Relaxed point defects in YBiO3 (R3c)

Each is one defect in a periodic cell, named by the atoms that it adds and removes. Nearby atoms may have rearranged, and its site needn't be the most stable one. Unless it was free, the lattice is the bulk crystal's, which may come from another functional.

One interstitial N atom (Bi12NO36Y12, charge +2, atomic moments summing to 0.8 μB), loosely relaxed in r2SCAN:
61
Lattice="6.0547 -6.9914 -5.0092 -3.0274 8.7393 -5.0092 6.0547 6.9914 5.0092" pbc="T T T"
Bi 3.175 1.531 -6.657
O 1.437 4.958 -5.965
O 4.288 -0.206 -5.931
O 6.607 1.536 -5.87
O 4.036 3.929 -5.87
O 7.454 5.01 -5.877
O 3.711 6.775 -5.813
Y 6.045 3.51 -5.016
Y 9.002 8.446 -4.984
Y 3.054 8.713 -4.973
Bi 6.096 0.028 -4.294
Bi 3.036 5.178 -4.32
O 6.001 -5.03 -4.136
O -0.625 5.133 -3.52
O 4.994 2.2 -3.352
O 7.669 3.223 -3.368
O 2.351 10.328 -3.396
O 4.696 -1.92 -3.347
O 2.347 -0.23 -3.282
O 8.325 -0.23 -3.337
O 1.617 3.277 -3.326
O 5.393 5.032 -3.319
O 2.055 7.445 -3.335
O -1.452 8.481 -3.333
O 4.672 8.608 -3.267
O 8.214 -3.042 -3.216
O 8.025 7.55 -3.229
Y 0.044 7.036 -2.55
Y 6.15 -3.372 -2.475
Y 3.034 1.747 -2.467
Y 9.074 1.708 -2.523
Y 6.018 7.006 -2.44
Bi -0.16 3.668 -1.945
Bi 3.085 -1.789 -1.788
Bi 6.051 3.509 -1.828
Bi 9.141 -1.754 -1.738
Bi 3.068 8.685 -1.737
O 10.119 0.439 -0.864
O 1.173 1.339 -0.931
O 9.643 3.315 -0.895
O 4.036 10.837 -0.875
O 4.021 0.438 -0.785
O 0.954 5.693 -0.848
O 6.981 5.652 -0.776
O 4.331 6.84 -0.809
O 6.748 8.459 -0.781
O 3.725 13.632 -0.83
O 7.491 1.532 -0.748
O 3.647 3.219 -0.749
Y 6.11 10.441 -0.078
N 0.901 2.353 -0.019
Y 2.986 5.226 0.048
Y 9.017 5.229 0.046
Bi 9.104 1.777 0.647
Bi 3.084 12.045 0.669
Bi 6.036 7.007 0.772
Bi 3.294 1.764 0.871
O 4.944 9.262 1.562
O 8.127 3.875 1.68
O 4.699 5.076 1.686
Y 6.087 3.514 2.485

One interstitial Ni atom (Bi12NiO36Y12, charge +2), loosely relaxed in r2SCAN:
61
Lattice="6.0547 -6.9914 -5.0092 -3.0274 8.7393 -5.0092 6.0547 6.9914 5.0092" pbc="T T T"
Y 2.99 5.334 -7.431
Bi 3.158 1.611 -6.783
O 4.262 -0.141 -5.93
O 1.375 5.004 -5.864
O 7.421 5.031 -5.889
O 6.591 1.57 -5.83
O 3.731 6.756 -5.766
O 4.012 3.946 -5.742
Y 3.024 -1.747 -4.982
Y 3.175 8.715 -5.021
Y 6.046 3.528 -4.945
Bi 6.073 0.059 -4.25
Bi 3.023 5.156 -4.267
Bi 0.401 9.878 -3.876
O 6.011 -5.096 -3.817
O -0.696 5.004 -3.451
O 7.954 -3.04 -3.39
O 1.666 3.279 -3.407
O 1.795 7.768 -3.383
O -1.348 8.332 -3.436
O 2.555 10.339 -3.386
O 4.665 -1.89 -3.321
O 2.367 -0.247 -3.31
O 8.309 -0.211 -3.331
O 5.027 2.202 -3.253
O 5.381 5.032 -3.282
O 8.052 7.584 -3.318
O 4.654 8.515 -3.286
O 7.658 3.284 -3.237
Y 9.083 1.708 -2.509
Y 0.002 6.857 -2.459
Y 6.066 6.997 -2.467
Y 2.998 1.733 -2.421
Bi -0.06 3.437 -1.888
Bi 3.035 -1.767 -1.79
Bi 9.122 -1.765 -1.757
Bi 6.086 3.534 -1.774
Bi 3.076 8.775 -1.761
O 1.153 1.46 -1.114
O 10.033 0.325 -0.894
O 9.755 3.27 -0.856
O 3.689 13.721 -0.859
O 4.081 0.412 -0.777
O 7.514 1.616 -0.752
O 7.064 5.627 -0.841
O 0.957 5.721 -0.798
O 4.394 6.831 -0.819
O 6.809 8.466 -0.808
O 4.019 10.884 -0.85
O 3.09 3.139 -0.596
Y 2.987 5.273 0.036
Y 6.091 10.441 -0.045
Ni 1.507 2.625 0.297
Bi 9.127 1.824 0.686
Bi 6.077 6.998 0.723
Bi 3.109 12.212 0.664
O 5.014 9.135 1.597
O 8.138 3.847 1.656
O 4.631 5.054 1.66
Y 6.067 3.555 2.482
Y 6.022 6.939 4.959

One interstitial Ni atom (Bi12NiO36Y12, charge +4), relaxed in r2SCAN:
61
Lattice="6.0547 -6.9914 -5.0092 -3.0274 8.7393 -5.0092 6.0547 6.9914 5.0092" pbc="T T T"
Y 3.024 5.343 -7.416
Bi 3.171 1.619 -6.77
O 7.089 5.335 -6.02
O 4.177 6.926 -5.982
O 4.269 -0.16 -5.922
O 6.522 1.639 -5.873
O 1.388 5.112 -5.822
O 3.948 3.986 -5.717
Y 5.999 3.596 -4.951
Bi 6.021 0.119 -4.295
Bi 2.948 5.026 -4.157
Bi 0.438 9.844 -3.91
O 6.031 -5.06 -3.819
O 1.711 3.351 -3.463
O -0.783 5.067 -3.487
O -1.374 8.33 -3.451
O 7.964 -2.998 -3.443
O 1.784 7.825 -3.436
O 2.548 10.38 -3.398
O 4.655 -1.875 -3.286
O 2.338 -0.267 -3.32
O 8.347 -0.236 -3.349
O 4.99 2.225 -3.297
O 7.633 3.292 -3.252
O 8.073 7.586 -3.297
O 4.657 8.598 -3.263
O 5.316 5.014 -3.23
Y 9.05 1.729 -2.506
Y 0.011 6.902 -2.48
Y 6.059 7.012 -2.497
Y 2.988 1.726 -2.441
Bi 9.108 -1.746 -1.919
Bi -0.143 3.453 -1.795
Bi 6.069 3.543 -1.767
Bi 3.091 -1.678 -1.734
Bi 3.067 8.788 -1.741
O 1.072 1.525 -1.157
O 9.977 -0.013 -1.027
O 4.377 6.883 -0.856
O 4.116 0.365 -0.847
O 9.815 3.214 -0.839
O 7.043 5.641 -0.838
O 0.952 5.773 -0.837
O 6.762 8.52 -0.812
O 3.899 10.918 -0.838
O 3.681 13.723 -0.84
O 7.554 1.642 -0.725
O 3.097 3.144 -0.661
Y 2.973 5.295 -0.076
Y 6.041 10.488 -0.064
Y 6.28 -0.019 -0.022
Y 12.042 -0.049 -0.046
Y 9.055 5.251 0.035
Ni 1.528 2.639 0.28
Bi 6.055 7.055 0.695
Bi 9.029 1.913 0.812
Bi 3.197 12.299 0.763
O 8.125 3.76 1.611
O 4.594 5.051 1.596
O 5.008 9.206 1.615
Y 6.055 3.592 2.488

One interstitial Ni atom (Bi12NiO36Y12), loosely relaxed in r2SCAN:
61
Lattice="6.0547 -6.9914 -5.0092 -3.0274 8.7393 -5.0092 6.0547 6.9914 5.0092" pbc="T T T"
Y 3.025 1.834 -9.917
O 2.185 3.55 -8.687
Ni 4.462 2.8 -7.274
Bi 2.812 1.28 -6.314
O 4.209 4.111 -5.991
O 4.387 -0.3 -5.934
O 1.423 5.044 -5.876
O 7.444 5.078 -5.892
O 3.657 6.831 -5.902
O 6.796 1.47 -5.832
Y 6.134 3.493 -5.038
Y -0.004 3.566 -5.014
Bi 3.064 5.343 -4.375
Bi 6.171 -0.025 -4.3
O -1.174 8.542 -3.562
O 8.043 -3.013 -3.438
O 8.412 -0.205 -3.432
O 5.073 2.201 -3.389
O 1.619 3.286 -3.372
O 7.747 3.298 -3.409
O 5.446 5.043 -3.424
O -0.658 5.052 -3.381
O 2.061 7.371 -3.371
O 4.657 8.46 -3.412
O 2.41 10.271 -3.357
O 4.647 -1.874 -3.333
O 2.366 -0.178 -3.35
O 8.133 7.518 -3.193
Y 5.999 -3.466 -2.592
Y 9.063 1.739 -2.532
Y 3.033 1.785 -2.542
Y 0.028 6.988 -2.52
Y 6.015 6.966 -2.548
Bi 9.064 -1.779 -1.858
Bi 6.078 3.452 -1.859
Bi 3.074 8.727 -1.855
Bi 3.005 -1.661 -1.786
Bi -0.005 3.464 -1.825
O 7.323 1.545 -1.029
O 3.729 3.323 -0.956
O 10.044 0.377 -0.867
O 4.05 0.461 -0.901
O 1.388 1.589 -0.884
O 9.657 3.256 -0.873
O 0.994 5.651 -0.866
O 7.149 5.829 -0.851
O 4.416 6.741 -0.896
O 6.517 8.581 -0.876
O 4.02 10.967 -0.837
O 3.63 13.829 -0.838
Y 3.026 5.229 -0.066
Y 6.071 0.046 -0.048
Y 9.081 5.178 0.048
Bi 3.079 1.803 0.626
Bi 9.156 1.743 0.684
Bi 5.999 7.005 0.687
Bi 3.059 12.258 0.679
O 4.662 5.023 1.599
O 5.036 9.181 1.648
O 8.083 3.965 1.7
Y 6.058 3.526 2.499

One interstitial Ni atom (Bi12NiO36Y12, charge -2), loosely relaxed in r2SCAN:
61
Lattice="6.0547 -6.9914 -5.0092 -3.0274 8.7393 -5.0092 6.0547 6.9914 5.0092" pbc="T T T"
O 2.561 3.315 -8.425
Bi 3.092 1.789 -6.754
O 7.437 4.941 -5.977
O 1.47 5.04 -5.971
O 6.648 1.583 -5.871
O 4.082 3.934 -5.887
O 3.834 6.797 -5.946
O 4.395 -0.157 -5.794
Y 6.098 3.535 -5.019
Y 3.134 8.652 -5.007
Y 2.954 -1.663 -4.915
Y 0.045 3.536 -4.949
Y 9.018 8.56 -4.941
Bi 3.027 5.139 -4.357
Bi 6.053 0.14 -4.286
O -0.652 5.592 -4.164
O 1.833 3.388 -3.57
O 4.945 2.176 -3.362
O 1.992 7.455 -3.36
O 2.482 10.223 -3.388
O 8.208 -3.091 -3.264
O 4.63 -1.83 -3.276
O 2.305 -0.186 -3.338
O 8.503 -0.243 -3.306
O 7.619 3.093 -3.331
O 5.466 4.978 -3.306
O 4.702 8.458 -3.306
O 8.109 7.386 -3.234
O -1.397 8.497 -3.24
Y 6.087 -3.38 -2.574
Y 9.121 1.72 -2.473
Y 2.898 1.787 -2.487
Y -0.005 6.931 -2.537
Y 6.083 6.944 -2.442
Bi 9.139 -1.806 -1.769
Bi 6.028 3.395 -1.817
Bi 3.05 8.701 -1.796
Bi 3.029 -1.705 -1.702
Bi -0.333 3.899 -1.491
O 4.056 10.839 -0.952
O 4.23 0.403 -0.913
O 3.522 13.69 -0.915
O 10.088 0.466 -0.772
O 1.632 0.941 -0.796
O 7.477 1.516 -0.765
O 3.66 3.176 -0.804
O 9.557 3.321 -0.78
O 1.067 5.833 -0.807
O 4.36 6.732 -0.844
O 6.633 8.519 -0.822
O 6.988 5.672 -0.74
Ni 0.582 2.386 0.044
Y 2.999 5.157 0.034
Bi 3.243 12.167 0.621
Bi 3.185 1.563 0.716
Bi 9.089 1.77 0.747
Bi 5.954 7.021 0.738
O 4.73 5.02 1.586
O 4.957 9.34 1.623
O 8.113 3.938 1.719
Y 6.056 3.463 2.433

One interstitial Ni atom (Bi12NiO36Y12, charge -4), loosely relaxed in r2SCAN:
61
Lattice="6.0547 -6.9914 -5.0092 -3.0274 8.7393 -5.0092 6.0547 6.9914 5.0092" pbc="T T T"
O 2.587 3.407 -8.322
O 4.514 1.438 -8.176
Y 2.907 5.409 -7.365
Bi 2.954 1.88 -6.699
O 6.709 1.564 -5.979
O 7.303 5.056 -6.045
O 4.421 -0.202 -5.865
O 4.063 3.896 -5.872
O 1.457 4.936 -5.715
O 3.704 6.722 -5.674
Y 6.114 3.494 -5.104
Y 3.013 8.676 -4.914
Y -0.081 3.588 -4.815
Bi 5.937 0.051 -4.24
Bi 3.076 5.114 -4.196
Bi -0.005 9.731 -4.122
O -0.852 5.51 -3.908
O 4.661 -1.887 -3.453
O 2.455 -0.096 -3.548
O 4.996 2.238 -3.53
O 7.724 3.187 -3.501
O 8.458 -0.164 -3.362
O 5.55 5.077 -3.437
O 7.89 -2.827 -3.252
O 1.604 3.273 -3.309
O 7.986 7.614 -3.327
O 4.687 8.576 -3.275
O 2.443 10.206 -3.28
O 2.206 7.231 -3.183
Y 9.063 1.754 -2.512
Y 0.029 6.93 -2.514
Y 6.051 7.04 -2.509
Y 3.068 1.873 -2.426
Bi 6.052 3.591 -1.883
Bi 9.106 -1.718 -1.791
Bi 3.002 -1.325 -1.795
Bi 3.052 8.704 -1.69
O 4.536 0.273 -1.491
Bi -0.02 3.635 -1.419
O 3.919 3.586 -1.259
O 1.89 0.441 -1.028
O 7.038 5.702 -0.956
O 3.964 10.968 -0.868
O 3.419 13.819 -0.925
O 10.104 0.517 -0.847
O 7.444 1.448 -0.755
O 9.618 3.286 -0.833
O 0.989 5.73 -0.816
O 4.373 6.737 -0.844
O 6.575 8.583 -0.823
Y 12.035 0.067 0.025
Y 2.967 5.114 0.01
Y 9.006 5.281 -0.036
Ni 1.109 2.658 0.512
Bi 3.061 12.345 0.632
Bi 8.968 1.854 0.725
Bi 5.93 7.102 0.701
O 7.933 3.887 1.448
O 4.902 8.997 1.445
O 4.584 4.994 1.615
Y 6.003 3.489 2.447

One interstitial Ni atom (Bi12NiO36Y12, charge -3, atomic moments summing to 2.3 μB), loosely relaxed in r2SCAN:
61
Lattice="6.0547 -6.9914 -5.0092 -3.0274 8.7393 -5.0092 6.0547 6.9914 5.0092" pbc="T T T"
Y 2.961 1.809 -9.939
O 4.458 1.329 -8.281
O 2.222 3.197 -8.202
Y 2.944 5.2 -7.476
Bi 2.936 1.708 -6.738
O 4.45 -0.317 -5.793
O 6.707 1.433 -5.752
O 4 3.905 -5.79
O 1.391 5.044 -5.775
O 7.449 5.109 -5.814
O 3.649 6.717 -5.836
Y 6.116 3.487 -5.058
Y -0.029 3.543 -4.989
Bi 3.035 5.206 -4.269
Bi 5.946 0.1 -4.203
O 7.733 -2.769 -3.559
O 5.03 2.046 -3.487
O -0.67 5.184 -3.509
O 3.085 10.33 -3.476
O 2.378 -0.182 -3.383
O 8.478 -0.127 -3.409
O 1.589 3.277 -3.352
O 7.722 3.262 -3.445
O 5.463 4.966 -3.408
O 2.036 7.508 -3.361
O 4.726 8.311 -3.417
Bi 0.252 10.396 -3.38
O 4.553 -2.068 -3.32
O 8.01 7.403 -3.306
Y 9.086 1.815 -2.544
Y 6.076 6.894 -2.493
Y 0.015 7.062 -2.498
Y 3.039 1.786 -2.339
Bi 3.193 8.762 -1.886
Bi 3.029 -1.636 -1.811
Bi 9.074 -1.564 -1.836
Bi 6.037 3.546 -1.809
Bi 0.109 3.688 -1.717
O 3.847 3.62 -1.306
O 4.207 0.215 -1.244
O 1.09 5.623 -1.129
O 7.438 1.361 -0.965
O 1.169 1.489 -1.048
O 10.039 0.347 -0.885
O 7.017 5.554 -0.92
O 4.408 6.821 -0.855
O 6.652 8.527 -0.865
O 4.049 11.018 -0.852
O 9.582 3.231 -0.81
O 3.557 13.859 -0.843
Y 5.993 -0.054 -0.074
Y 3.011 5.241 -0.087
Y 9.004 5.217 0.015
Ni 1.511 2.771 0.266
Bi 8.794 1.767 0.709
Bi 3.079 12.337 0.713
Bi 5.945 7.13 0.754
O 4.941 9.039 1.407
O 7.977 3.93 1.585
O 4.603 5.096 1.639
Y 6.006 3.567 2.515

One interstitial Ni atom (Bi12NiO36Y12, charge -1, atomic moments summing to 0.8 μB), loosely relaxed in r2SCAN:
61
Lattice="6.0547 -6.9914 -5.0092 -3.0274 8.7393 -5.0092 6.0547 6.9914 5.0092" pbc="T T T"
O 2.252 3.199 -8.255
Y 2.952 5.207 -7.486
Bi 2.956 1.702 -6.768
O 7.397 4.944 -5.996
O 4.048 3.87 -5.865
O 3.715 6.715 -5.863
O 4.435 -0.287 -5.846
O 6.695 1.461 -5.802
O 1.402 5.034 -5.781
Y 3.013 -1.744 -4.979
Y 6.087 3.445 -5.013
Y -0.011 3.522 -4.982
Y 3.069 8.651 -5.05
Y 9.02 8.732 -4.974
Bi 6.078 -0.046 -4.309
Bi 3.051 5.169 -4.284
Bi 0.277 9.976 -3.708
O 7.856 -2.829 -3.456
O 7.799 3.283 -3.48
O -0.741 5.103 -3.464
O 2.641 10.296 -3.454
O 8.477 -0.165 -3.386
O 5.522 5.005 -3.381
O -1.471 8.419 -3.379
O 4.709 8.457 -3.382
O 4.601 -1.992 -3.288
O 2.419 -0.161 -3.291
O 5.095 2.095 -3.319
O 1.634 3.315 -3.34
O 2.1 7.354 -3.343
O 8.055 7.389 -3.317
Y 9.075 1.776 -2.531
Y 0.012 6.959 -2.508
Y 6.078 6.952 -2.486
Y 3.03 1.831 -2.321
Bi 9.051 -1.709 -1.872
Bi 2.943 -1.727 -1.802
Bi -0.034 3.515 -1.769
Bi 6.001 3.504 -1.808
Bi 3.107 8.719 -1.835
O 3.87 3.616 -1.242
O 1.117 1.56 -1.038
O 7.444 1.419 -0.903
O 1.024 5.684 -0.924
O 4.055 10.941 -0.9
O 3.577 13.808 -0.913
O 10.037 0.397 -0.82
O 9.679 3.267 -0.822
O 7.049 5.713 -0.799
O 4.415 6.893 -0.845
O 6.727 8.548 -0.835
O 3.981 0.454 -0.663
Y 3.057 5.267 -0.089
Ni 1.599 2.774 0.303
Bi 8.999 1.709 0.674
Bi 6.052 7.062 0.729
Bi 3.034 12.186 0.659
O 4.627 5.038 1.588
O 5.017 9.143 1.587
O 8.04 3.981 1.671
Y 6.017 3.54 2.46

One interstitial Ni atom (Bi12NiO36Y12, charge +1, atomic moments summing to 0.9 μB), loosely relaxed in r2SCAN:
61
Lattice="6.0547 -6.9914 -5.0092 -3.0274 8.7393 -5.0092 6.0547 6.9914 5.0092" pbc="T T T"
O 2.446 3.257 -8.367
Y 3.01 5.249 -7.49
Bi 2.975 1.69 -6.825
O 4.379 -0.261 -5.857
O 1.366 5.029 -5.882
O 7.421 4.987 -5.894
O 6.6 1.566 -5.842
O 3.982 3.916 -5.773
O 3.71 6.732 -5.846
Y 6.035 3.499 -4.951
Bi 6.029 0.016 -4.307
Bi 2.995 5.161 -4.299
Bi 0.37 9.823 -3.829
O 1.649 3.252 -3.461
O -0.674 5.007 -3.451
O 8.001 -2.977 -3.413
O 8.063 7.392 -3.357
O 1.761 7.76 -3.42
O -1.377 8.37 -3.445
O 4.626 8.442 -3.352
O 2.572 10.338 -3.419
O 4.67 -1.963 -3.325
O 2.401 -0.235 -3.342
O 8.399 -0.181 -3.314
O 5.033 2.146 -3.289
O 7.642 3.31 -3.27
O 5.328 5.001 -3.297
Y 9.053 1.764 -2.498
Y -0.045 6.868 -2.456
Y 6.047 6.95 -2.499
Y 3.003 1.755 -2.437
Bi -0.047 3.455 -1.898
Bi 3.04 -1.773 -1.811
Bi 9.097 -1.713 -1.815
Bi 5.99 3.481 -1.769
Bi 3.072 8.796 -1.804
O 1.186 1.498 -1.045
O 3.443 3.412 -0.927
O 6.786 8.525 -0.903
O 4.015 10.878 -0.902
O 3.645 13.739 -0.862
O 4.056 0.441 -0.771
O 10.037 0.375 -0.85
O 7.463 1.572 -0.823
O 9.783 3.24 -0.81
O 1.035 5.744 -0.846
O 7.042 5.656 -0.82
O 4.437 6.915 -0.828
Y 6.174 -0.045 -0.066
Y 6.052 10.473 -0.07
Y 12.077 -0.033 -0.026
Y 9.074 5.218 0.015
Y 3.065 5.378 -0.013
Ni 1.882 2.802 0.127
Bi 9.094 1.754 0.701
Bi 6.111 7.028 0.713
Bi 3.034 12.222 0.653
O 4.687 5.116 1.645
O 5.006 9.171 1.601
O 8.112 3.894 1.679
Y 6.057 3.562 2.474

One interstitial Ni atom (Bi12NiO36Y12, charge +3, atomic moments summing to 0.9 μB), loosely relaxed in r2SCAN:
61
Lattice="6.0547 -6.9914 -5.0092 -3.0274 8.7393 -5.0092 6.0547 6.9914 5.0092" pbc="T T T"
Bi 3.119 1.577 -6.772
O 4.205 -0.156 -5.976
O 6.531 1.585 -5.861
O 1.353 5.034 -5.904
O 7.404 5.051 -5.904
O 3.75 6.784 -5.793
O 3.964 3.963 -5.748
Y 6.001 3.544 -4.972
Bi 6.065 0.091 -4.255
Bi 2.98 5.141 -4.268
O 6.151 -5.016 -3.893
Bi 0.432 9.737 -3.844
O 1.676 3.287 -3.477
O -0.702 4.979 -3.488
O -1.384 8.309 -3.463
O 7.959 -3.009 -3.441
O 8.027 7.6 -3.355
O 1.668 7.864 -3.447
O 2.533 10.345 -3.396
O 4.644 -1.89 -3.335
O 2.354 -0.257 -3.349
O 8.269 -0.168 -3.349
O 5.023 2.203 -3.285
O 7.633 3.315 -3.257
O 5.326 5.032 -3.285
O 4.627 8.548 -3.291
Y 2.992 1.715 -2.481
Y 9.068 1.739 -2.53
Y -0.051 6.831 -2.466
Y 6.041 7.006 -2.495
Y 6.036 -3.352 -2.413
Bi -0.095 3.449 -1.943
Bi 3.037 -1.756 -1.794
Bi 9.128 -1.738 -1.764
Bi 6.067 3.556 -1.785
Bi 3.086 8.828 -1.741
O 1.174 1.462 -1.138
O 10.034 0.323 -0.933
O 9.781 3.268 -0.879
O 7.032 5.619 -0.866
O 3.984 10.859 -0.889
O 3.66 13.711 -0.895
O 4.098 0.464 -0.82
O 7.52 1.649 -0.752
O 0.937 5.746 -0.819
O 4.394 6.896 -0.829
O 6.83 8.461 -0.84
O 2.974 3.235 -0.69
Y 6.217 -0.004 -0.053
Y 6.087 10.443 -0.113
Y 9.056 5.228 -0.002
Y 2.968 5.374 0.023
Ni 1.532 2.676 0.238
Bi 3.064 12.213 0.639
Bi 9.109 1.844 0.678
Bi 6.08 7.012 0.716
O 8.134 3.824 1.634
O 4.62 5.092 1.622
O 5.006 9.15 1.554
Y 6.041 3.577 2.434
Y 6.032 6.925 4.926
